Relaxed structures from a DFT study of La in place of Hf at the 180° domain wall on (010) in polar orthorhombic (Pca21) HfO2

They can include metastable forms and reference structures, such as a clean host or a free molecule. Learned potentials proposed many of the starting structures, and made any amorphous part.

The defect with the wall at one place (Hf111LaO224, charge -1), relaxed in r2SCAN+rVV10:
336
Lattice="10.0866 5.2312 0 0 10.4624 0 0.0001 0.0002 35.0619" pbc="T T T"
O 1.237 1.244 0.246
O 1.237 6.475 0.247
O 6.28 6.476 0.248
O 3.758 6.601 0.246
O 8.802 6.6 0.248
O 6.279 11.707 0.247
O 3.757 11.831 0.246
O 8.801 11.831 0.248
Hf 0.018 2.795 1.161
Hf 5.061 2.795 1.16
Hf 2.539 5.05 1.16
Hf 7.583 5.05 1.161
Hf 0.018 8.025 1.161
Hf 5.061 8.026 1.16
Hf 2.54 10.281 1.161
Hf 7.583 10.281 1.161
O 1.895 3.279 2.122
O 4.417 4.566 2.122
O 1.895 8.51 2.123
O 6.938 8.511 2.123
O 4.416 9.797 2.122
O 9.46 9.796 2.123
O 6.937 13.742 2.122
O 9.46 15.027 2.123
O 1.908 5.896 2.897
O 6.952 5.896 2.897
O 4.43 7.179 2.896
O 9.473 7.179 2.897
O 1.908 11.128 2.897
O 6.951 11.128 2.897
O 4.429 12.411 2.896
O 9.473 12.411 2.897
Hf 0.042 0.175 3.847
Hf 2.564 2.438 3.846
Hf 0.042 5.406 3.847
Hf 5.086 5.406 3.846
Hf 2.564 7.67 3.847
Hf 7.607 7.67 3.847
Hf 5.086 10.637 3.846
Hf 7.607 12.901 3.846
O 3.822 3.853 4.793
O 1.301 3.991 4.793
O 6.344 3.992 4.794
O 3.822 9.084 4.793
O 8.865 9.084 4.794
O 1.301 9.223 4.793
O 6.344 9.223 4.794
O 8.865 14.315 4.794
O 1.302 1.376 5.224
O 3.824 6.469 5.224
O 8.867 6.469 5.224
O 1.302 6.607 5.224
O 6.345 6.607 5.224
O 3.824 11.7 5.224
O 8.867 11.7 5.224
O 6.345 11.838 5.224
Hf 0.044 2.791 6.166
Hf 5.087 2.791 6.166
Hf 2.566 5.054 6.166
Hf 7.609 5.054 6.166
Hf 0.044 8.022 6.166
Hf 5.088 8.022 6.166
Hf 2.566 10.285 6.166
Hf 7.609 10.285 6.166
O 1.912 3.281 7.12
O 4.434 4.564 7.12
O 1.912 8.512 7.12
O 6.955 8.512 7.121
O 4.434 9.795 7.121
O 9.477 9.795 7.121
O 6.955 13.743 7.121
O 9.477 15.026 7.121
O 1.904 5.895 7.895
O 6.947 5.894 7.896
O 4.426 7.181 7.895
O 9.468 7.181 7.896
O 1.904 11.126 7.895
O 6.947 11.126 7.896
O 4.426 12.413 7.895
O 9.468 12.413 7.895
Hf 0.028 0.179 8.852
Hf 2.55 2.435 8.852
Hf 0.028 5.41 8.852
Hf 5.072 5.41 8.852
Hf 2.55 7.666 8.851
Hf 7.593 7.665 8.852
Hf 5.072 10.642 8.852
Hf 7.593 12.897 8.852
O 1.25 3.861 9.77
O 6.293 3.861 9.771
O 3.772 3.984 9.77
O 1.25 9.092 9.77
O 6.293 9.092 9.771
O 3.772 9.215 9.771
O 8.814 9.215 9.771
O 8.814 14.446 9.77
O 1.28 1.367 10.226
O 3.802 6.479 10.226
O 8.845 6.478 10.227
O 1.28 6.598 10.226
O 6.323 6.597 10.228
O 3.802 11.71 10.226
O 8.845 11.709 10.227
O 6.323 11.829 10.228
Hf 5.024 2.795 11.155
Hf 7.546 5.049 11.155
Hf 2.503 5.051 11.154
Hf 5.024 8.026 11.155
Hf 10.068 8.026 11.154
Hf 2.502 10.281 11.154
Hf 7.546 10.281 11.155
Hf 10.068 13.257 11.154
O 3.15 3.279 12.101
O 0.629 4.566 12.103
O 5.674 4.565 12.106
O 3.151 8.511 12.102
O 8.194 8.511 12.106
O 0.627 9.798 12.102
O 5.672 9.797 12.104
O 8.194 13.741 12.104
O 0.622 1.945 12.874
O 3.149 5.898 12.874
O 8.187 5.899 12.877
O 0.624 7.176 12.872
O 5.668 7.178 12.878
O 3.145 11.13 12.874
O 8.187 11.13 12.876
O 5.665 12.41 12.878
Hf 2.488 2.44 13.837
Hf 5.013 5.406 13.841
Hf 10.053 5.403 13.84
Hf 2.491 7.671 13.838
Hf 7.532 7.669 13.841
Hf 5.01 10.636 13.841
Hf 10.052 10.636 13.838
Hf 7.531 12.903 13.841
O 1.227 3.848 14.778
O 6.271 3.85 14.787
O 3.75 3.997 14.777
O 1.23 9.079 14.771
O 6.272 9.079 14.782
O 3.751 9.229 14.78
O 8.792 9.226 14.782
O 8.79 14.457 14.777
O 1.236 1.234 15.194
O 1.237 6.46 15.193
O 6.279 6.462 15.208
O 3.758 6.614 15.201
O 8.799 6.61 15.206
O 6.278 11.692 15.204
O 3.757 11.846 15.199
O 8.8 11.844 15.2
Hf 5.015 2.788 16.164
Hf 2.492 5.056 16.157
Hf 7.541 5.056 16.173
Hf 5.018 8.018 16.164
Hf 10.058 8.016 16.162
Hf 2.489 10.293 16.163
Hf 7.539 10.286 16.164
Hf 10.06 13.253 16.16
O 3.172 3.294 17.116
O 0.652 4.543 17.126
O 5.7 4.546 17.138
O 3.172 8.528 17.113
O 8.215 8.524 17.134
O 0.624 9.799 17.093
O 5.702 9.777 17.131
O 8.217 13.755 17.127
O 0.668 7.141 17.837
O 0.658 1.928 17.852
O 3.194 5.902 17.853
O 8.21 5.912 17.88
O 5.694 7.168 17.872
O 3.189 11.144 17.857
O 8.224 11.147 17.859
O 5.706 12.394 17.861
Hf 2.5 2.447 18.843
Hf 2.52 7.665 18.83
Hf 5.037 10.637 18.849
Hf 10.065 10.635 18.842
Hf 7.543 12.903 18.849
Hf 5.02 5.402 18.855
Hf 10.074 5.395 18.853
Hf 7.544 7.676 18.862
O 1.265 9.072 19.648
O 6.277 3.842 19.807
O 1.242 3.863 19.787
O 3.755 4 19.792
O 6.289 9.083 19.811
O 3.786 9.22 19.786
O 8.796 9.237 19.79
O 8.804 14.438 19.792
O 1.263 1.249 20.171
O 1.25 6.476 20.195
O 6.276 6.474 20.222
O 3.763 6.609 20.221
O 8.813 6.607 20.232
O 6.288 11.697 20.216
O 8.799 11.841 20.208
O 3.777 11.858 20.192
Hf 0.01 8.008 21.131
Hf 2.536 10.292 21.136
Hf 5.006 2.792 21.192
Hf 2.501 5.063 21.186
Hf 7.514 5.051 21.169
Hf 5.011 8.025 21.196
Hf 10.071 8.049 21.164
Hf 7.545 10.292 21.191
O 0.733 9.758 21.869
O 0.636 4.627 22.11
O 5.666 4.558 22.138
O 3.173 8.533 22.148
O 3.197 3.319 22.159
O 8.233 8.558 22.176
O 5.702 9.794 22.159
O 8.308 13.839 22.232
O 0.751 2.072 22.818
O 3.149 5.901 22.907
O 7.926 5.991 22.869
O 0.646 7.223 22.909
O 3.161 11.143 22.886
O 8.212 11.179 22.891
O 5.698 12.403 22.893
O 5.575 7.225 22.952
La 10.031 5.299 23.791
Hf 2.493 2.464 23.886
Hf 5.008 5.408 23.874
Hf 2.506 7.662 23.882
Hf 7.486 7.702 23.895
Hf 5.007 10.642 23.881
Hf 10.052 10.637 23.867
Hf 7.531 12.905 23.902
O 1.215 3.869 24.823
O 6.227 3.856 24.835
O 3.753 9.242 24.842
O 8.787 9.243 24.846
O 3.734 4.013 24.852
O 6.256 9.102 24.863
O 1.302 8.942 25.001
O 8.681 14.341 24.992
O 1.208 6.42 25.245
O 3.777 11.842 25.239
O 6.222 6.467 25.272
O 3.725 6.618 25.272
O 8.695 6.675 25.325
O 6.277 11.704 25.259
O 8.789 11.812 25.269
O 1.296 1.338 25.368
Hf 4.996 2.786 26.215
Hf 2.472 5.062 26.212
Hf 7.494 5.066 26.246
Hf 4.994 8.025 26.223
Hf 10.049 8.013 26.205
Hf 2.476 10.293 26.224
Hf 7.535 10.291 26.226
Hf 10.028 13.21 26.26
O 3.16 3.294 27.199
O 0.648 4.541 27.21
O 5.669 4.544 27.209
O 3.197 8.545 27.237
O 8.203 8.558 27.228
O 0.63 9.787 27.216
O 5.689 9.785 27.209
O 8.211 13.782 27.295
O 3.161 5.914 27.939
O 5.682 7.164 27.94
O 3.153 11.148 27.943
O 8.219 11.157 27.942
O 5.679 12.394 27.939
O 0.6 1.95 27.972
O 8.182 5.913 27.964
O 0.66 7.15 27.957
Hf 2.461 2.445 28.897
Hf 4.994 5.407 28.909
Hf 10.029 5.404 28.908
Hf 2.486 7.675 28.913
Hf 7.521 7.679 28.907
Hf 4.991 10.636 28.902
Hf 10.043 10.625 28.911
Hf 7.513 12.902 28.933
O 1.216 3.849 29.879
O 6.254 3.85 29.878
O 3.734 4.001 29.87
O 1.219 9.075 29.874
O 6.259 9.08 29.874
O 3.741 9.235 29.884
O 8.782 9.232 29.882
O 8.783 14.467 29.901
O 1.206 1.23 30.297
O 1.21 6.462 30.301
O 6.248 6.467 30.297
O 3.732 6.614 30.294
O 8.768 6.617 30.305
O 6.241 11.688 30.301
O 8.776 11.839 30.303
O 3.722 11.851 30.287
Hf 4.985 2.788 31.234
Hf 2.47 5.056 31.235
Hf 7.51 5.061 31.239
Hf 4.995 8.023 31.236
Hf 10.035 8.017 31.235
Hf 2.47 10.29 31.232
Hf 7.513 10.286 31.238
Hf 10.038 13.253 31.236
O 3.127 3.284 32.202
O 0.609 4.559 32.205
O 5.645 4.561 32.203
O 3.13 8.515 32.203
O 8.172 8.516 32.206
O 0.612 9.79 32.206
O 5.653 9.789 32.207
O 8.17 13.746 32.208
O 0.613 1.95 32.975
O 3.135 5.895 32.974
O 8.178 5.893 32.979
O 0.613 7.182 32.978
O 5.659 7.181 32.975
O 3.138 11.127 32.972
O 8.177 11.124 32.978
O 5.655 12.414 32.974
Hf 2.488 2.434 33.92
Hf 5.01 5.411 33.921
Hf 10.054 5.41 33.921
Hf 2.489 7.666 33.919
Hf 7.532 7.665 33.923
Hf 5.011 10.643 33.921
Hf 10.054 10.642 33.921
Hf 7.532 12.897 33.921
O 3.788 3.863 34.851
O 1.267 3.981 34.853
O 6.31 3.982 34.852
O 3.789 9.095 34.852
O 8.832 9.094 34.854
O 1.267 9.213 34.853
O 6.31 9.213 34.853
O 8.832 14.325 34.854

The defect with the wall at one place (Hf111LaO224, charge -1), relaxed in r2SCAN+rVV10:
336
Lattice="10.0866 5.2312 0 0 10.4624 0 0.0001 0.0002 35.0619" pbc="T T T"
O 1.301 1.247 0.218
O 1.301 6.478 0.218
O 6.344 6.478 0.217
O 3.822 6.597 0.219
O 8.865 6.598 0.217
O 6.344 11.71 0.217
O 3.822 11.828 0.219
O 8.865 11.829 0.217
Hf 0.078 2.794 1.145
Hf 5.121 2.795 1.146
Hf 2.6 5.05 1.146
Hf 7.643 5.05 1.145
Hf 0.078 8.026 1.145
Hf 5.121 8.026 1.146
Hf 2.599 10.28 1.146
Hf 7.643 10.282 1.145
O 1.952 3.279 2.097
O 4.473 4.566 2.096
O 1.952 8.509 2.095
O 6.996 8.51 2.092
O 4.472 9.796 2.097
O 9.517 9.797 2.094
O 6.995 13.741 2.094
O 9.519 15.029 2.093
O 1.959 5.899 2.867
O 7 5.899 2.865
O 4.48 7.179 2.869
O 9.524 7.176 2.865
O 1.959 11.13 2.868
O 6.997 11.129 2.865
O 4.478 12.409 2.869
O 9.521 12.407 2.863
Hf 0.093 0.171 3.831
Hf 2.613 2.438 3.832
Hf 0.093 5.405 3.829
Hf 5.136 5.405 3.832
Hf 2.615 7.672 3.832
Hf 7.657 7.671 3.829
Hf 5.133 10.636 3.833
Hf 7.655 12.902 3.83
O 3.874 3.848 4.773
O 1.354 3.994 4.773
O 6.394 3.998 4.771
O 3.875 9.081 4.778
O 8.918 9.079 4.769
O 1.356 9.226 4.768
O 6.395 9.228 4.768
O 8.916 14.31 4.762
O 1.347 1.379 5.197
O 3.868 6.461 5.195
O 8.909 6.465 5.185
O 1.346 6.612 5.192
O 6.389 6.614 5.19
O 3.867 11.693 5.199
O 8.909 11.691 5.184
O 6.387 11.845 5.192
Hf 7.654 10.287 6.148
Hf 0.088 2.784 6.154
Hf 5.128 2.787 6.155
Hf 2.607 5.055 6.155
Hf 7.657 5.062 6.154
Hf 0.086 8.021 6.151
Hf 5.131 8.019 6.155
Hf 2.605 10.287 6.164
O 1.931 3.293 7.125
O 4.444 4.546 7.122
O 1.929 8.524 7.117
O 6.974 8.524 7.106
O 4.447 9.777 7.129
O 9.494 9.774 7.117
O 6.974 13.759 7.104
O 9.522 15.03 7.084
O 6.957 5.912 7.848
O 9.488 7.159 7.842
O 6.952 11.133 7.844
O 9.478 12.372 7.828
O 1.922 5.916 7.85
O 4.44 7.162 7.852
O 1.936 11.143 7.871
O 4.452 12.399 7.863
Hf 0.072 0.163 8.845
Hf 0.081 5.404 8.833
Hf 5.109 5.405 8.84
Hf 2.603 7.672 8.841
Hf 7.645 7.678 8.834
Hf 5.126 10.633 8.846
Hf 7.625 12.896 8.821
Hf 2.602 2.444 8.853
O 8.881 14.303 9.638
O 3.857 3.851 9.802
O 1.35 4.006 9.781
O 6.36 3.988 9.777
O 3.869 9.073 9.798
O 8.904 9.094 9.777
O 1.342 9.206 9.783
O 6.391 9.231 9.783
O 1.333 1.376 10.223
O 3.858 6.466 10.207
O 8.883 6.481 10.162
O 1.347 6.609 10.199
O 6.369 6.626 10.184
O 3.87 11.705 10.213
O 8.896 11.707 10.186
O 6.382 11.84 10.212
Hf 7.609 5.06 11.127
Hf 0.049 8.008 11.122
Hf 0.075 2.818 11.155
Hf 5.134 2.794 11.187
Hf 2.6 5.06 11.183
Hf 5.139 8.023 11.183
Hf 2.632 10.281 11.16
Hf 7.644 10.294 11.177
O 9.414 14.99 11.859
O 4.444 4.562 12.15
O 4.48 9.789 12.13
O 9.51 9.859 12.101
O 6.973 13.764 12.139
O 1.913 3.327 12.167
O 1.839 8.608 12.223
O 6.949 8.55 12.15
O 9.395 7.303 12.81
O 1.934 5.948 12.882
O 6.986 5.912 12.877
O 4.448 7.172 12.884
O 6.997 11.132 12.899
O 2.218 11.222 12.86
O 4.57 12.456 12.943
O 9.5 12.455 12.9
La 0.114 0.067 13.783
Hf 2.659 2.471 13.886
Hf 0.094 5.406 13.858
Hf 5.139 5.411 13.873
Hf 2.614 7.674 13.894
Hf 7.653 7.695 13.877
Hf 5.137 10.639 13.865
Hf 7.639 12.893 13.873
O 1.358 4.011 14.837
O 6.392 4.01 14.833
O 3.919 9.086 14.826
O 8.931 9.101 14.814
O 6.411 9.244 14.844
O 3.889 3.871 14.854
O 1.464 9.109 14.983
O 8.844 14.173 14.992
O 6.369 6.61 15.23
O 8.938 11.651 15.236
O 1.451 1.443 15.316
O 3.869 6.472 15.25
O 1.356 6.581 15.26
O 3.923 11.697 15.262
O 6.42 11.849 15.264
O 8.85 6.569 15.359
Hf 0.097 2.782 16.196
Hf 5.151 2.793 16.214
Hf 2.61 5.059 16.217
Hf 7.67 5.061 16.216
Hf 5.15 8.017 16.206
Hf 2.651 10.297 16.237
Hf 7.673 10.293 16.203
Hf 0.118 7.979 16.251
O 1.942 3.327 17.219
O 4.456 4.553 17.2
O 6.985 8.525 17.191
O 4.476 9.774 17.2
O 9.498 9.772 17.201
O 6.948 13.777 17.229
O 9.516 15.018 17.207
O 1.934 8.55 17.285
O 1.927 5.926 17.933
O 6.993 5.917 17.934
O 4.466 7.163 17.93
O 6.984 11.145 17.93
O 4.463 12.395 17.93
O 9.486 12.382 17.948
O 9.545 7.181 17.963
O 1.963 11.144 17.955
Hf 0.116 0.173 18.899
Hf 2.625 2.448 18.898
Hf 0.102 5.393 18.902
Hf 5.154 5.405 18.893
Hf 2.633 7.67 18.924
Hf 7.684 7.676 18.888
Hf 5.151 10.638 18.9
Hf 7.66 12.906 18.904
O 3.886 3.849 19.865
O 1.363 4.001 19.873
O 6.404 4.004 19.875
O 3.891 9.081 19.869
O 8.929 9.079 19.871
O 1.362 9.235 19.892
O 6.412 9.232 19.861
O 8.927 14.306 19.865
O 1.378 1.386 20.296
O 3.904 6.457 20.292
O 8.94 6.461 20.288
O 1.37 6.608 20.294
O 6.423 6.619 20.278
O 3.898 11.698 20.288
O 8.935 11.693 20.292
O 6.413 11.845 20.285
Hf 0.11 2.786 21.226
Hf 5.15 2.791 21.227
Hf 2.632 5.055 21.229
Hf 7.676 5.059 21.223
Hf 0.108 8.022 21.227
Hf 5.161 8.019 21.225
Hf 2.635 10.292 21.23
Hf 7.675 10.288 21.226
O 1.973 3.285 22.197
O 4.492 4.557 22.198
O 1.975 8.515 22.199
O 7.018 8.515 22.193
O 4.5 9.791 22.194
O 9.537 9.79 22.196
O 7.015 13.746 22.194
O 9.533 15.021 22.197
O 1.968 5.893 22.969
O 7.007 5.896 22.963
O 4.49 7.182 22.965
O 9.532 7.181 22.966
O 1.967 11.124 22.97
O 7.01 11.126 22.965
O 4.487 12.412 22.966
O 9.533 12.413 22.969
Hf 0.091 0.178 23.913
Hf 2.613 2.434 23.914
Hf 0.092 5.41 23.912
Hf 5.135 5.412 23.912
Hf 2.614 7.665 23.912
Hf 7.657 7.665 23.912
Hf 5.135 10.642 23.912
Hf 7.657 12.897 23.91
O 1.313 3.863 24.845
O 6.357 3.864 24.843
O 3.835 3.982 24.844
O 1.313 9.094 24.845
O 6.357 9.094 24.842
O 3.836 9.213 24.843
O 8.879 9.212 24.844
O 8.878 14.444 24.845
O 1.343 1.369 25.301
O 3.867 6.475 25.3
O 8.908 6.475 25.299
O 1.344 6.6 25.301
O 6.388 6.6 25.299
O 3.865 11.707 25.301
O 8.909 11.706 25.3
O 6.387 11.832 25.299
Hf 0.041 2.795 26.214
Hf 5.085 2.795 26.213
Hf 2.563 5.05 26.214
Hf 7.606 5.05 26.214
Hf 0.041 8.025 26.214
Hf 5.085 8.026 26.213
Hf 2.562 10.281 26.214
Hf 7.606 10.281 26.213
O 3.208 3.279 27.176
O 0.686 4.565 27.176
O 5.729 4.565 27.175
O 3.208 8.51 27.175
O 8.25 8.51 27.175
O 0.686 9.796 27.176
O 5.729 9.797 27.175
O 8.25 13.742 27.176
O 3.194 5.896 27.95
O 8.238 5.896 27.95
O 5.716 7.179 27.949
O 8.237 11.127 27.95
O 5.716 12.411 27.949
O 0.672 1.948 27.95
O 0.672 7.18 27.95
O 3.194 11.127 27.95
Hf 0.017 0.175 28.9
Hf 2.538 2.438 28.899
Hf 0.017 5.406 28.9
Hf 5.06 5.406 28.899
Hf 2.538 7.67 28.899
Hf 7.582 7.67 28.899
Hf 5.06 10.637 28.899
Hf 7.581 12.901 28.899
O 1.28 3.853 29.847
O 6.323 3.853 29.846
O 3.802 3.992 29.847
O 1.28 9.084 29.847
O 6.323 9.084 29.846
O 3.802 9.223 29.847
O 8.845 9.223 29.846
O 8.845 14.454 29.846
O 1.279 1.237 30.277
O 1.279 6.468 30.277
O 6.322 6.469 30.277
O 3.8 6.607 30.277
O 8.844 6.607 30.277
O 6.322 11.7 30.277
O 3.8 11.838 30.277
O 8.844 11.838 30.277
Hf 0.015 2.79 31.219
Hf 5.058 2.791 31.219
Hf 2.536 5.054 31.219
Hf 7.58 5.054 31.219
Hf 0.015 8.022 31.219
Hf 5.058 8.022 31.219
Hf 2.537 10.285 31.219
Hf 7.58 10.285 31.219
O 3.19 3.281 32.174
O 0.669 4.564 32.174
O 5.712 4.564 32.174
O 3.19 8.512 32.174
O 8.233 8.512 32.173
O 0.668 9.795 32.174
O 5.712 9.795 32.173
O 8.233 13.743 32.173
O 0.677 1.95 32.949
O 3.198 5.894 32.949
O 8.242 5.895 32.948
O 0.677 7.181 32.948
O 5.72 7.181 32.948
O 3.198 11.125 32.949
O 8.242 11.126 32.948
O 5.72 12.412 32.948
Hf 0.031 0.179 33.905
Hf 2.553 2.434 33.905
Hf 0.031 5.41 33.905
Hf 5.074 5.41 33.905
Hf 2.553 7.665 33.905
Hf 7.595 7.666 33.904
Hf 5.074 10.642 33.905
Hf 7.595 12.897 33.904
O 3.853 3.861 34.824
O 1.332 3.983 34.824
O 6.374 3.984 34.824
O 3.853 9.092 34.825
O 8.896 9.092 34.823
O 1.332 9.215 34.823
O 6.374 9.215 34.823
O 8.896 14.323 34.823
